Relaxed surfaces of TiSn27O42 (R3)

Miller indices refer to the conventional cell with roughly a = 14.2 Å, c = 20.7 Å. A slab's termination, or an adsorbate's site, needn't be the most stable one. Unless it was free, the lattice is the bulk crystal's, which may come from another functional.

A (0001) slab (84 O, 54 Sn and 2 Ti atoms), relaxed in r2SCAN+rVV10 with the first 56 atoms held:
140
Lattice="14.0105 0 0 -7.0053 12.1335 0 0 0 25.9986" pbc="T T F"
O 0.357 6.477 10.642
O -1.575 8.586 10.642
O 1.218 9.205 10.642
O 12.271 0.607 10.685
O 1.395 1.203 10.685
O 4.349 1.666 10.677
O 7.278 2.334 10.67
O 10.393 2.934 10.677
O -0.656 3.411 10.684
O 2.256 4.101 10.684
O 5.388 4.664 10.67
O 8.35 5.136 10.67
O -2.718 5.809 10.676
O 3.333 6.874 10.676
O 6.273 7.534 10.677
O -4.581 8.129 10.684
O 4.38 9.86 10.684
O 7.349 10.324 10.685
O -3.724 10.996 10.684
O -0.615 11.583 10.676
O 2.325 12.036 10.684
Sn 0 0 11.781
Sn 9.005 1.724 11.772
Sn 3.995 3.473 11.772
Sn -0.978 5.236 11.77
Sn 8.015 6.937 11.772
Sn 2.96 8.668 11.77
Sn -1.982 10.363 11.77
Sn 6.008 1.195 14.223
Sn 1.013 2.89 14.218
Sn 9.971 4.606 14.223
Sn 5.036 6.332 14.223
Sn 0 8.089 14.223
Sn -5.009 9.811 14.218
Sn 3.996 11.565 14.218
O 7.73 0.564 15.319
O 10.642 1.244 15.311
O -0.393 1.692 15.308
O 2.762 2.295 15.311
O 5.732 2.997 15.343
O 8.549 3.465 15.343
O -2.282 4.021 15.313
O 0.661 4.687 15.322
O 3.629 5.157 15.319
O 6.735 5.671 15.343
O 9.657 6.412 15.319
O -1.395 6.893 15.322
O 1.733 7.479 15.322
O 4.664 8.146 15.313
O 7.612 8.594 15.311
O -3.276 9.218 15.322
O -0.338 9.895 15.322
O 2.616 10.362 15.322
O 5.736 10.947 15.308
O -5.343 11.628 15.308
O -2.382 12.1 15.313
Sn 9.002 1.722 7.349
Sn 3.995 3.477 7.349
Sn 8.019 6.935 7.349
Sn 0 0 7.354
Sn -0.996 5.24 7.355
Sn 2.965 8.65 7.355
Sn -1.969 10.376 7.355
O 4.662 0.057 8.444
O 7.613 0.503 8.441
O 5.737 2.86 8.438
O 8.665 3.538 8.438
O 11.63 4.009 8.444
O 0.726 4.61 8.449
O 3.634 5.289 8.441
O 6.614 5.735 8.438
O 9.769 6.341 8.441
O 4.723 8.068 8.444
O -3.376 9.199 8.449
O 2.65 10.457 8.449
O 10.735 1.131 8.453
O -0.341 1.805 8.453
O 2.617 2.271 8.453
O -1.276 7.04 8.477
O 1.546 7.508 8.477
O 7.664 8.732 8.453
O -0.27 9.718 8.477
O 5.612 10.936 8.453
O -5.272 11.526 8.453
Sn 3.006 0.573 9.562
Sn 6.007 1.147 9.562
Sn 12.012 2.317 9.562
Sn 1.004 2.899 9.574
Sn 7.005 4.044 9.55
Sn 10.013 4.629 9.562
Sn 1.973 5.813 9.558
Sn 4.995 6.357 9.562
Sn -2.958 7.518 9.558
Ti 0 8.089 9.562
Sn 5.998 9.244 9.562
Sn -4.997 9.815 9.574
Sn 0.985 10.936 9.558
Sn 3.993 11.554 9.574
Sn 0 0 16.419
Sn 3.008 0.584 16.43
Sn 8.979 1.769 16.423
Sn 12.001 2.313 16.43
Sn 4.047 3.473 16.423
Ti 7.005 4.044 16.435
Sn -1.007 5.2 16.43
Sn 2.008 5.77 16.442
Sn 7.989 6.892 16.423
Sn -3.013 7.509 16.442
Sn 3.006 8.662 16.43
Sn 6.007 9.236 16.43
Sn -1.999 10.406 16.43
Sn 1.004 10.988 16.442
O 12.392 0.621 17.54
O 1.347 1.091 17.54
O 4.286 1.763 17.545
O 7.362 2.433 17.51
O 10.34 2.831 17.545
O -0.733 3.488 17.546
O 5.431 4.541 17.51
O 8.223 5.159 17.51
O 6.389 7.54 17.545
O 4.351 9.755 17.546
O 7.277 10.421 17.54
O -3.618 11.024 17.546
O 9.26 0.055 17.553
O 2.423 4.087 17.553
O -2.627 5.817 17.554
O 0.346 6.28 17.555
O 3.281 6.95 17.554
O 9.333 7.992 17.553
O -1.74 8.694 17.555
O 1.394 9.293 17.555
O -0.654 11.5 17.554
Sn 6.029 1.193 18.638
Sn 1.011 2.893 18.642
Sn 9.963 4.625 18.638
Sn 5.024 6.316 18.638
Sn -5.005 9.811 18.642
Sn 3.994 11.563 18.642
Sn 0 8.089 18.65
